Relaxed structures from a DFT study of S substituting for Al at the metastable form of the coincidence interface of NiAl(110) with N-terminated wurtzite AlN(000-1)

They can include metastable forms and reference structures, such as a clean host or a free molecule. Learned potentials proposed many of the starting structures, and made any amorphous part.

A periodic cell (Al97N44Ni54S), relaxed in r2SCAN with the first 38 atoms held:
196
Lattice="0 8.0993 0 -11.4542 0 0 0.1889 -0.3385 24.4539" pbc="T T T"
N -10.871 3.323 20.532
N -3.589 7.029 20.545
N -6.723 7.764 20.53
N -9.821 0.411 20.607
N -1.492 1.144 20.635
N -4.625 1.876 20.607
N -7.736 2.589 20.554
N -2.55 4.084 20.575
N -5.661 4.83 20.601
N -8.753 5.549 20.598
N -0.423 6.28 20.581
Al -6.376 1.395 21.144
Al -10.5 5.042 21.148
Al -2.197 5.852 21.076
Al -5.342 6.616 21.146
Al -3.248 0.661 21.201
Al -9.485 2.189 21.177
Al -1.157 2.929 21.226
Al -7.391 4.315 21.241
Al -8.442 7.317 21.246
Al -0.1 -0.074 21.276
Al -4.289 3.638 21.269
Ni -6.408 7.71 23.436
Ni -9.312 3.598 23.514
Ni -3.569 7.716 23.55
Ni -0.73 3.635 23.642
Al -10.753 1.602 23.724
Al -7.868 1.613 23.695
Al -4.984 1.639 23.67
Al -2.144 1.629 23.71
Ni -6.478 3.649 23.66
Ni -3.63 3.664 23.713
Al -7.865 5.667 23.731
Al -5.024 5.658 23.745
Ni -9.245 7.667 23.692
Ni -0.677 7.699 23.726
Al -10.72 5.675 23.776
Al -2.141 5.668 23.79
Al -10.893 4.003 1.209
Al -8.058 4.003 1.211
Al -5.195 4.018 1.243
Al -2.317 4.018 1.238
Al -8.002 8.063 1.205
Al -5.19 8.074 1.163
Al -2.344 8.071 1.22
Ni -9.461 1.961 1.261
Ni -6.601 2.009 1.259
Ni -3.764 2.011 1.284
Ni -0.894 1.983 1.283
Ni -9.444 6.036 1.306
Ni -6.615 6.027 1.303
Ni -3.778 6.046 1.275
Ni -0.877 6.042 1.286
Al -10.893 8.06 1.252
Ni -6.571 0.013 3.234
Ni -3.747 0.023 3.242
Ni -9.461 4.054 3.244
Ni -9.446 0.003 3.264
Ni -0.889 0.016 3.266
Al -10.901 2.035 3.269
Al -8.016 2.032 3.264
Al -5.158 2.035 3.271
Al -2.311 2.039 3.275
Ni -6.582 4.059 3.275
Ni -3.733 4.058 3.284
Ni -0.881 4.066 3.259
Al -10.9 6.085 3.287
Al -8.014 6.086 3.292
Al -5.15 6.092 3.284
Al -2.319 6.089 3.279
Ni -9.457 2.078 5.249
Al -10.886 0.056 5.276
Al -7.975 0.055 5.262
Al -5.138 0.051 5.313
Al -2.319 0.051 5.296
Ni -6.533 2.085 5.261
Ni -3.71 2.08 5.3
Ni -0.9 2.071 5.287
Al -10.905 4.108 5.283
Al -8.008 4.106 5.26
Al -5.12 4.101 5.311
Al -2.295 4.104 5.322
Ni -9.452 6.135 5.28
Ni -6.525 6.107 5.282
Ni -3.715 6.122 5.326
Ni -0.907 6.139 5.292
Al -10.891 2.135 7.241
Al -7.973 2.13 7.193
Al -7.945 6.183 7.226
Ni -9.38 0.118 7.263
Ni -0.888 0.076 7.283
Al -5.114 2.125 7.336
Ni -6.543 4.146 7.287
Ni -9.426 4.175 7.269
Al -10.906 6.171 7.251
Ni -6.546 0.113 7.366
Ni -3.692 0.12 7.38
Al -2.27 2.125 7.398
Ni -3.697 4.136 7.396
Ni -0.902 4.133 7.367
Al -5.119 6.185 7.372
Al -2.299 6.167 7.406
Ni -9.357 2.163 9.12
Ni -9.377 6.193 9.091
Al -10.807 0.195 9.154
Ni -6.658 2.206 9.223
Al -10.813 4.14 9.258
Al -8.045 4.196 9.303
Ni -6.637 6.227 9.33
Al -7.964 0.19 9.446
Al -5.142 0.17 9.404
Al -2.198 0.156 9.386
Ni -3.734 2.179 9.438
Al -5.221 4.202 9.355
Ni -0.776 6.19 9.416
Ni -0.666 2.159 9.461
Al -2.252 4.187 9.48
Ni -3.759 6.236 9.537
S -10.397 6.718 10.889
Ni -0.544 0.152 11.248
Al -10.242 2.105 11.248
Ni -6.815 4.376 11.25
Ni -3.535 0.354 11.306
Ni -3.996 3.88 11.317
Ni -8.215 6.706 11.252
Al -5.759 2.03 11.368
Ni 0.05 4.921 11.406
Al -2.284 6.175 11.403
Al -5.352 6.324 11.365
Al -1.955 2.337 11.462
N -9.62 2.113 13.02
N -6.343 1.445 13.077
N -7.44 4.328 13.113
N -8.467 7.268 13.137
N -0.21 -0.065 13.244
N -1.304 2.816 13.193
N -4.319 3.622 13.246
N -10.648 5.022 13.234
N -2.255 5.847 13.243
N -5.361 6.548 13.216
N -3.307 0.661 13.26
Al -7.82 2.583 13.593
Al -8.847 5.495 13.649
Al -9.882 0.332 13.656
Al -10.985 3.289 13.74
Al -5.725 4.774 13.747
Al -6.749 7.771 13.654
Al -1.563 1.056 13.827
Al -4.624 1.866 13.81
Al -2.597 4.08 13.775
Al -0.493 6.281 13.785
Al -3.642 7.027 13.805
N -7.799 2.562 15.542
N -9.857 0.357 15.582
N -10.918 3.277 15.636
N -5.708 4.785 15.645
N -8.823 5.503 15.585
N -6.734 7.75 15.588
N -1.544 1.096 15.705
N -4.657 1.851 15.683
N -2.568 4.061 15.674
N -0.486 6.257 15.681
N -3.62 6.995 15.694
Al -8.482 7.269 16.149
Al -0.135 -0.077 16.218
Al -6.419 1.4 16.182
Al -9.519 2.102 16.176
Al -1.205 2.857 16.236
Al -4.324 3.618 16.226
Al -7.458 4.32 16.165
Al -10.553 5.055 16.184
Al -2.227 5.815 16.243
Al -5.383 6.549 16.199
Al -3.285 0.661 16.255
N -0.132 -0.038 18.124
N -3.269 0.705 18.145
N -6.396 1.433 18.088
N -9.506 2.149 18.079
N -1.19 2.898 18.124
N -4.317 3.645 18.121
N -7.434 4.362 18.083
N -10.537 5.098 18.097
N -2.217 5.85 18.14
N -5.366 6.582 18.099
N -8.482 7.31 18.07
Al -10.887 3.338 18.646
Al -6.745 7.771 18.637
Al -9.84 0.402 18.692
Al -1.511 1.145 18.718
Al -4.652 1.89 18.69
Al -7.77 2.612 18.655
Al -2.568 4.083 18.685
Al -5.695 4.825 18.686
Al -8.791 5.558 18.675
Al -0.45 6.298 18.671
Al -3.615 7.039 18.653

A periodic cell (Al97N44Ni54S), relaxed in r2SCAN with the first 38 atoms held:
196
Lattice="0 8.0993 0 -11.4542 0 0 0.1889 -0.3385 24.4539" pbc="T T T"
N -10.871 3.323 20.532
N -3.589 7.029 20.545
N -6.723 7.764 20.53
N -9.821 0.411 20.607
N -1.492 1.144 20.635
N -4.625 1.876 20.607
N -7.736 2.589 20.554
N -2.55 4.084 20.575
N -5.661 4.83 20.601
N -8.753 5.549 20.598
N -0.423 6.28 20.581
Al -6.376 1.395 21.144
Al -10.5 5.042 21.148
Al -2.197 5.852 21.076
Al -5.342 6.616 21.146
Al -3.248 0.661 21.201
Al -9.485 2.189 21.177
Al -1.157 2.929 21.226
Al -7.391 4.315 21.241
Al -8.442 7.317 21.246
Al -0.1 -0.074 21.276
Al -4.289 3.638 21.269
Ni -6.408 7.71 23.436
Ni -9.312 3.598 23.514
Ni -3.569 7.716 23.55
Ni -0.73 3.635 23.642
Al -10.753 1.602 23.724
Al -7.868 1.613 23.695
Al -4.984 1.639 23.67
Al -2.144 1.629 23.71
Ni -6.478 3.649 23.66
Ni -3.63 3.664 23.713
Al -7.865 5.667 23.731
Al -5.024 5.658 23.745
Ni -9.245 7.667 23.692
Ni -0.677 7.699 23.726
Al -10.72 5.675 23.776
Al -2.141 5.668 23.79
Al -10.876 3.958 1.208
Al -8.044 3.956 1.219
Al -2.304 3.972 1.239
Al -10.879 8.011 1.25
Al -7.991 8.013 1.202
Al -5.176 8.029 1.166
Al -2.328 8.024 1.223
Ni -9.447 1.913 1.26
Ni -0.878 1.938 1.286
Ni -6.592 1.956 1.253
Ni -3.752 1.966 1.282
Al -5.185 3.97 1.251
Ni -9.43 5.987 1.308
Ni -6.603 5.975 1.315
Ni -3.767 6.001 1.289
Ni -0.863 5.993 1.288
Ni -6.56 7.997 3.223
Ni -3.717 8.003 3.241
Al -10.871 1.921 3.269
Al -7.999 1.919 3.269
Al -5.137 1.922 3.271
Al -2.28 1.922 3.272
Ni -9.439 3.941 3.258
Ni -3.707 3.947 3.285
Ni -0.844 3.94 3.256
Ni -6.569 3.95 3.295
Al -10.871 5.965 3.293
Al -8.002 5.967 3.31
Al -5.134 5.974 3.304
Al -2.278 5.974 3.287
Ni -9.427 7.991 3.26
Ni -0.85 7.997 3.271
Ni -9.442 1.899 5.257
Ni -6.519 1.904 5.26
Ni -3.654 1.901 5.279
Ni -0.839 1.904 5.291
Al -10.855 3.929 5.312
Al -7.992 3.924 5.289
Al -5.1 3.925 5.311
Al -2.237 3.929 5.309
Ni -6.523 5.941 5.321
Ni -3.648 5.939 5.323
Ni -9.445 5.957 5.319
Ni -0.831 5.959 5.322
Al -10.857 7.977 5.289
Al -7.968 7.974 5.261
Al -5.091 7.972 5.285
Al -2.25 7.975 5.303
Al -7.955 1.876 7.204
Al -10.852 1.884 7.307
Al -5.047 1.885 7.284
Ni -9.39 3.915 7.349
Ni -6.525 3.91 7.327
Ni -3.63 3.909 7.332
Al -7.966 5.921 7.266
Al -5.054 5.934 7.322
Ni -6.503 7.941 7.277
Ni -9.406 7.953 7.28
Ni -3.599 7.951 7.35
Ni -0.791 7.959 7.339
Al -2.209 1.881 7.381
Ni -0.826 3.911 7.368
Al -10.836 5.92 7.368
Al -2.214 5.934 7.409
Ni -6.529 1.893 9.14
Ni -9.345 1.899 9.17
Ni -6.519 5.938 9.238
Al -7.895 7.874 9.23
Al -5.082 -0.078 9.307
Al -5.133 3.878 9.339
Ni -9.282 5.87 9.332
Ni -3.651 1.895 9.374
Al -10.779 3.856 9.353
Al -7.924 3.884 9.391
Al -2.267 3.903 9.389
Al -10.694 7.885 9.36
Al -2.119 7.936 9.399
Ni -0.701 1.816 9.492
Ni -0.707 5.855 9.534
Ni -3.742 5.968 9.474
S -7.87 1.46 10.843
Ni -3.591 -0.089 11.183
Ni -0.8 3.744 11.242
Ni -0.495 -0.147 11.315
Ni -3.854 3.978 11.264
Ni -7.68 5.201 11.323
Al -5.323 6.148 11.323
Ni -8.944 7.4 11.295
Al -10.356 1.838 11.36
Al -10.599 5.712 11.404
Al -2.245 5.92 11.411
Al -2.406 1.966 11.541
N -3.263 0.775 13.03
N -9.71 2.182 13.108
N -1.32 2.89 13.097
N -4.341 3.689 13.132
N -7.529 4.439 13.109
N -5.411 6.591 13.146
N -10.656 5.167 13.21
N -8.575 7.364 13.225
N -0.224 -0.024 13.264
N -2.27 5.888 13.285
N -6.46 1.466 13.372
Al -4.74 1.932 13.644
Al -7.855 2.644 13.593
Al -11.001 3.396 13.725
Al -5.774 4.801 13.708
Al -8.866 5.604 13.747
Al -3.666 7.1 13.712
Al -6.811 7.822 13.691
Al -9.927 0.42 13.771
Al -1.542 1.131 13.831
Al -2.647 4.124 13.766
Al -0.545 6.35 13.834
N -4.634 1.893 15.593
N -7.861 2.653 15.573
N -10.964 3.368 15.624
N -5.723 4.812 15.612
N -8.861 5.564 15.646
N -3.646 7.067 15.62
N -6.773 7.733 15.628
N -9.899 0.423 15.663
N -1.564 1.158 15.683
N -2.595 4.103 15.656
N -0.514 6.314 15.709
Al -6.433 1.444 16.034
Al -3.318 0.716 16.231
Al -9.554 2.184 16.193
Al -1.232 2.92 16.24
Al -4.348 3.633 16.2
Al -7.477 4.373 16.184
Al -10.585 5.115 16.226
Al -2.271 5.865 16.217
Al -5.396 6.577 16.183
Al -8.51 7.324 16.201
Al -0.169 -0.024 16.256
N -6.401 1.459 18.031
N -0.16 -0.006 18.145
N -3.282 0.728 18.128
N -9.529 2.188 18.096
N -1.207 2.926 18.123
N -4.33 3.663 18.105
N -7.439 4.397 18.097
N -10.557 5.13 18.123
N -2.241 5.875 18.123
N -5.363 6.599 18.09
N -8.501 7.343 18.105
Al -7.768 2.63 18.633
Al -6.745 7.805 18.613
Al -9.856 0.435 18.697
Al -1.534 1.174 18.723
Al -4.676 1.909 18.671
Al -10.903 3.366 18.657
Al -2.589 4.107 18.678
Al -5.7 4.847 18.684
Al -8.799 5.584 18.685
Al -0.475 6.323 18.675
Al -3.627 7.064 18.652

A periodic cell (Al97N44Ni54S), relaxed in r2SCAN with the first 38 atoms held:
196
Lattice="0 8.0993 0 -11.4542 0 0 0.1889 -0.3385 24.4539" pbc="T T T"
N -10.871 3.323 20.532
N -3.589 7.029 20.545
N -6.723 7.764 20.53
N -9.821 0.411 20.607
N -1.492 1.144 20.635
N -4.625 1.876 20.607
N -7.736 2.589 20.554
N -2.55 4.084 20.575
N -5.661 4.83 20.601
N -8.753 5.549 20.598
N -0.423 6.28 20.581
Al -6.376 1.395 21.144
Al -10.5 5.042 21.148
Al -2.197 5.852 21.076
Al -5.342 6.616 21.146
Al -3.248 0.661 21.201
Al -9.485 2.189 21.177
Al -1.157 2.929 21.226
Al -7.391 4.315 21.241
Al -8.442 7.317 21.246
Al -0.1 -0.074 21.276
Al -4.289 3.638 21.269
Ni -6.408 7.71 23.436
Ni -9.312 3.598 23.514
Ni -3.569 7.716 23.55
Ni -0.73 3.635 23.642
Al -10.753 1.602 23.724
Al -7.868 1.613 23.695
Al -4.984 1.639 23.67
Al -2.144 1.629 23.71
Ni -6.478 3.649 23.66
Ni -3.63 3.664 23.713
Al -7.865 5.667 23.731
Al -5.024 5.658 23.745
Ni -9.245 7.667 23.692
Ni -0.677 7.699 23.726
Al -10.72 5.675 23.776
Al -2.141 5.668 23.79
Al -10.897 3.968 1.207
Al -8.06 3.965 1.213
Al -2.321 3.982 1.238
Al -8.007 8.023 1.209
Al -5.195 8.037 1.167
Al -2.346 8.033 1.218
Ni -9.464 1.921 1.255
Ni -0.897 1.946 1.279
Ni -6.607 1.966 1.252
Ni -3.769 1.976 1.276
Al -5.199 3.98 1.25
Ni -9.449 5.995 1.306
Ni -6.62 5.985 1.311
Ni -3.781 6.011 1.286
Ni -0.88 6.005 1.29
Al -10.894 8.021 1.25
Ni -9.471 3.968 3.24
Ni -6.585 8.015 3.236
Ni -3.745 8.025 3.231
Al -10.906 1.946 3.26
Al -8.031 1.942 3.261
Al -5.163 1.944 3.267
Al -2.312 1.946 3.264
Ni -6.594 3.97 3.286
Ni -3.732 3.972 3.289
Ni -0.887 3.967 3.257
Al -10.908 5.99 3.296
Al -8.032 5.993 3.306
Al -5.157 5.997 3.3
Al -2.315 5.997 3.297
Ni -9.464 8.014 3.268
Ni -0.887 8.02 3.262
Ni -9.494 1.942 5.243
Ni -6.559 1.942 5.25
Ni -3.685 1.937 5.272
Ni -0.892 1.942 5.276
Al -10.911 3.971 5.29
Al -8.034 3.972 5.264
Al -5.132 3.969 5.302
Al -2.295 3.967 5.341
Ni -9.491 6.003 5.316
Ni -6.555 5.993 5.304
Ni -3.703 5.975 5.35
Ni -0.887 5.994 5.335
Al -10.91 8.014 5.289
Al -8.018 8.013 5.261
Al -5.132 8.007 5.287
Al -2.292 8.009 5.295
Al -8.026 1.935 7.173
Al -5.092 1.952 7.247
Ni -6.593 3.955 7.241
Ni -9.465 -0.098 7.293
Ni -6.571 -0.078 7.276
Ni -0.862 -0.088 7.345
Al -10.919 1.93 7.275
Ni -9.46 3.967 7.289
Al -8.007 5.985 7.256
Ni -3.654 7.994 7.322
Al -2.284 1.942 7.385
Ni -3.722 3.973 7.379
Ni -0.857 3.957 7.381
Al -10.887 5.979 7.366
Al -5.158 5.951 7.388
Al -2.276 5.975 7.426
Ni -9.417 1.918 9.124
Ni -6.583 1.918 9.062
Al -5.125 -0.086 9.238
Al -7.995 -0.001 9.284
Al -8.002 3.897 9.257
Ni -9.322 5.939 9.316
Ni -6.727 6.066 9.3
Al -2.222 -0.1 9.389
Ni -0.757 1.877 9.439
Ni -3.788 1.987 9.363
Al -10.8 3.916 9.353
Al -2.318 3.959 9.378
Al -10.759 7.964 9.361
Ni -0.718 5.927 9.546
Ni -3.798 6.009 9.471
S -5.947 3.26 10.63
Ni -3.718 0.038 11.184
Ni -0.84 3.798 11.232
Ni -3.935 3.931 11.171
Ni -0.617 -0.07 11.279
Al -6.272 1.057 11.338
Al -10.39 1.948 11.268
Ni -7.31 4.822 11.322
Ni -8.128 7.007 11.331
Al -10.54 5.799 11.359
Al -2.318 5.938 11.387
Al -5.412 6.378 11.358
Al -2.375 1.992 11.48
N -9.625 2.161 13.008
N -3.243 0.777 13.086
N -1.262 2.902 13.094
N -0.167 -0.025 13.205
N -6.409 1.4 13.161
N -4.293 3.677 13.182
N -7.458 4.389 13.217
N -10.586 5.193 13.156
N -5.354 6.577 13.243
N -8.483 7.341 13.204
N -2.236 5.901 13.269
Al -7.83 2.623 13.615
Al -9.871 0.403 13.7
Al -4.656 1.935 13.694
Al -10.94 3.403 13.664
Al -2.598 4.13 13.743
Al -5.696 4.794 13.749
Al -8.805 5.579 13.733
Al -3.611 7.103 13.739
Al -1.491 1.137 13.792
Al -0.503 6.352 13.795
Al -6.757 7.752 13.769
N -9.859 0.411 15.609
N -4.646 1.878 15.604
N -7.792 2.599 15.556
N -10.903 3.359 15.575
N -2.554 4.094 15.649
N -5.682 4.808 15.648
N -8.818 5.557 15.637
N -3.602 7.061 15.645
N -1.525 1.153 15.656
N -0.475 6.305 15.678
N -6.731 7.76 15.656
Al -0.134 -0.033 16.23
Al -3.276 0.712 16.228
Al -6.398 1.433 16.174
Al -9.519 2.163 16.175
Al -1.183 2.914 16.212
Al -4.305 3.632 16.205
Al -7.438 4.357 16.174
Al -10.549 5.108 16.209
Al -2.227 5.855 16.215
Al -5.35 6.572 16.201
Al -8.487 7.317 16.2
N -0.136 -0.012 18.124
N -3.259 0.73 18.122
N -6.382 1.456 18.08
N -9.508 2.181 18.076
N -1.178 2.921 18.103
N -4.304 3.655 18.105
N -7.424 4.386 18.087
N -10.538 5.123 18.107
N -2.216 5.871 18.119
N -5.346 6.598 18.099
N -8.483 7.339 18.098
Al -6.732 7.79 18.636
Al -9.842 0.431 18.7
Al -1.509 1.172 18.72
Al -4.643 1.909 18.694
Al -7.762 2.633 18.655
Al -10.884 3.362 18.656
Al -2.562 4.102 18.677
Al -5.681 4.84 18.686
Al -8.785 5.578 18.685
Al -0.454 6.32 18.676
Al -3.604 7.062 18.654

A slab (Al97N44Ni54S, net moment 6.8 μB), relaxed in r2SCAN with the first 38 atoms held:
196
Lattice="0 8.0993 0 -11.4542 0 0 0 0 35.63" pbc="T T F"
N -9.821 0.411 13.834
N -4.625 1.876 13.835
N -7.736 2.589 13.781
N -10.871 3.323 13.76
N -2.55 4.084 13.802
N -5.661 4.83 13.828
N -8.753 5.549 13.825
N -0.423 6.28 13.809
N -3.589 7.029 13.772
N -6.723 7.764 13.758
N -1.492 1.144 13.863
Al -2.197 5.852 14.303
Al -3.248 0.661 14.429
Al -6.376 1.395 14.372
Al -9.485 2.189 14.405
Al -10.5 5.042 14.375
Al -5.342 6.616 14.374
Al -1.157 2.929 14.454
Al -4.289 3.638 14.496
Al -7.391 4.315 14.469
Al -8.442 7.317 14.474
Al -0.1 8.026 14.504
Ni -9.312 3.598 16.742
Ni -6.408 7.71 16.663
Ni -3.569 7.716 16.778
Al -7.868 1.613 16.922
Al -4.984 1.639 16.898
Al -2.144 1.629 16.937
Ni -6.478 3.649 16.888
Ni -0.73 3.635 16.87
Ni -3.63 3.664 16.94
Ni -9.245 7.667 16.92
Al -10.753 1.602 16.951
Al -10.72 5.675 17.004
Al -7.865 5.667 16.959
Al -5.024 5.658 16.972
Al -2.141 5.668 17.018
Ni -0.677 7.699 16.954
N -6.366 1.45 6.546
N -4.283 3.671 6.541
N -10.532 5.139 6.515
N -0.119 8.079 6.5
N -3.243 0.728 6.624
N -9.49 2.199 6.629
N -1.164 2.924 6.631
N -7.407 4.399 6.618
N -2.197 5.879 6.639
N -5.324 6.611 6.552
N -8.446 7.353 6.626
Al -9.89 0.412 6.948
Al -1.443 1.11 6.947
Al -4.662 1.942 6.921
Al -5.611 4.864 6.919
Al -0.391 6.337 6.904
Al -6.646 7.802 6.928
Al -7.696 2.593 6.962
Al -10.859 3.439 6.965
Al -2.588 4.093 6.974
Al -8.841 5.564 6.952
Al -3.629 7.045 6.976
N -9.813 0.405 8.892
N -1.506 1.153 8.892
N -4.601 1.864 8.895
N -7.755 2.628 8.901
N -10.869 3.333 8.91
N -2.522 4.093 8.912
N -5.671 4.809 8.892
N -8.77 5.562 8.896
N -0.459 6.295 8.902
N -3.558 7.034 8.92
N -6.716 7.764 8.903
Al -3.238 0.702 9.441
Al -6.358 1.427 9.38
Al -9.488 2.158 9.433
Al -1.162 2.898 9.439
Al -4.287 3.632 9.395
Al -7.402 4.382 9.434
Al -10.53 5.114 9.389
Al -2.183 5.85 9.442
Al -5.333 6.575 9.38
Al -8.447 7.32 9.43
Al -0.121 8.058 9.394
N -6.363 1.452 11.326
N -9.49 2.177 11.346
N -4.291 3.659 11.337
N -10.521 5.129 11.338
N -5.331 6.599 11.326
N -8.465 7.338 11.348
N -0.123 8.087 11.344
N -3.239 0.723 11.366
N -1.17 2.917 11.353
N -7.407 4.394 11.354
N -2.197 5.866 11.37
Al -6.712 7.788 11.837
Al -9.833 0.425 11.903
Al -1.493 1.164 11.92
Al -4.625 1.907 11.886
Al -7.742 2.629 11.862
Al -10.872 3.365 11.854
Al -2.551 4.099 11.882
Al -5.661 4.844 11.888
Al -8.776 5.579 11.893
Al -0.437 6.321 11.872
Al -3.59 7.057 11.851
Al -10.718 3.634 18.892
Al -7.886 3.633 18.892
Al -5.024 3.646 18.93
Al -2.144 3.646 18.925
Al -10.717 7.691 18.94
Al -7.834 7.693 18.893
Al -5.021 7.705 18.854
Al -2.168 7.702 18.911
Ni -9.286 1.592 18.954
Ni -6.432 1.635 18.952
Ni -3.595 1.638 18.983
Ni -0.719 1.615 18.978
Ni -9.271 5.666 18.992
Ni -6.446 5.655 18.994
Ni -3.606 5.678 18.966
Ni -0.699 5.672 18.976
Ni -9.298 3.639 20.935
Ni -0.707 3.641 20.939
Ni -6.431 7.697 20.93
Ni -3.59 7.7 20.936
Al -10.729 1.619 20.967
Al -7.867 1.617 20.967
Al -5.008 1.62 20.977
Al -2.15 1.62 20.979
Ni -6.443 3.644 20.962
Ni -3.58 3.647 20.97
Al -10.731 5.668 20.977
Al -7.867 5.67 20.986
Al -5.009 5.675 20.979
Al -2.146 5.674 20.97
Ni -9.288 7.695 20.971
Ni -0.716 7.699 20.965
Ni -9.309 1.615 22.987
Ni -6.435 1.632 22.978
Ni -3.571 1.623 23.013
Ni -0.709 1.614 22.989
Al -10.731 3.644 22.988
Al -7.885 3.644 22.977
Al -5.011 3.645 22.991
Al -2.128 3.645 22.984
Ni -9.311 5.678 22.992
Ni -6.437 5.658 22.987
Ni -3.57 5.668 22.985
Ni -0.714 5.678 22.995
Al -10.73 7.698 22.996
Al -7.857 7.697 22.991
Al -5.018 7.697 22.992
Al -2.149 7.698 22.994
Al -10.729 1.623 25.019
Al -7.857 1.619 24.978
Al -5.037 1.621 25.014
Al -2.108 1.622 25.042
Ni -3.563 3.636 24.99
Ni -0.699 3.645 25.029
Ni -9.288 3.652 25.036
Ni -6.481 3.653 25.017
Al -10.744 5.672 25.009
Al -7.87 5.675 24.985
Al -5.008 5.677 24.993
Al -2.144 5.677 25.014
Ni -9.281 7.689 25.036
Ni -3.594 7.713 25.024
Ni -0.69 7.699 25.034
Ni -6.467 7.695 25.073
Ni -9.22 1.607 26.886
Ni -9.302 5.683 26.944
Ni -6.503 1.643 27.037
Ni -3.606 1.608 26.986
Al -5.001 3.648 26.957
Al -2.173 3.651 27.009
Ni -6.443 5.664 26.963
Ni -3.608 5.701 26.997
Al -2.152 7.706 26.997
Ni -0.563 1.625 27.128
Al -10.684 3.653 27.065
Ni -0.705 5.678 27.068
Al -10.668 7.695 27.079
Al -5.083 7.711 27.093
Al -7.901 3.646 27.17
Al -7.867 7.674 27.208
Ni -6.244 3.702 28.888
Ni -3.621 3.673 28.917
Ni -0.8 3.674 28.902
Ni -7.967 5.501 28.852
Ni -3.57 7.695 28.903
Ni -0.794 7.681 28.906
Al -10.636 5.666 29.001
Al -5.032 1.611 29.052
Al -2.318 1.639 29.146
Al -5.066 5.744 29.073
Al -2.176 5.676 29.121
S -0.015 1.63 29.414
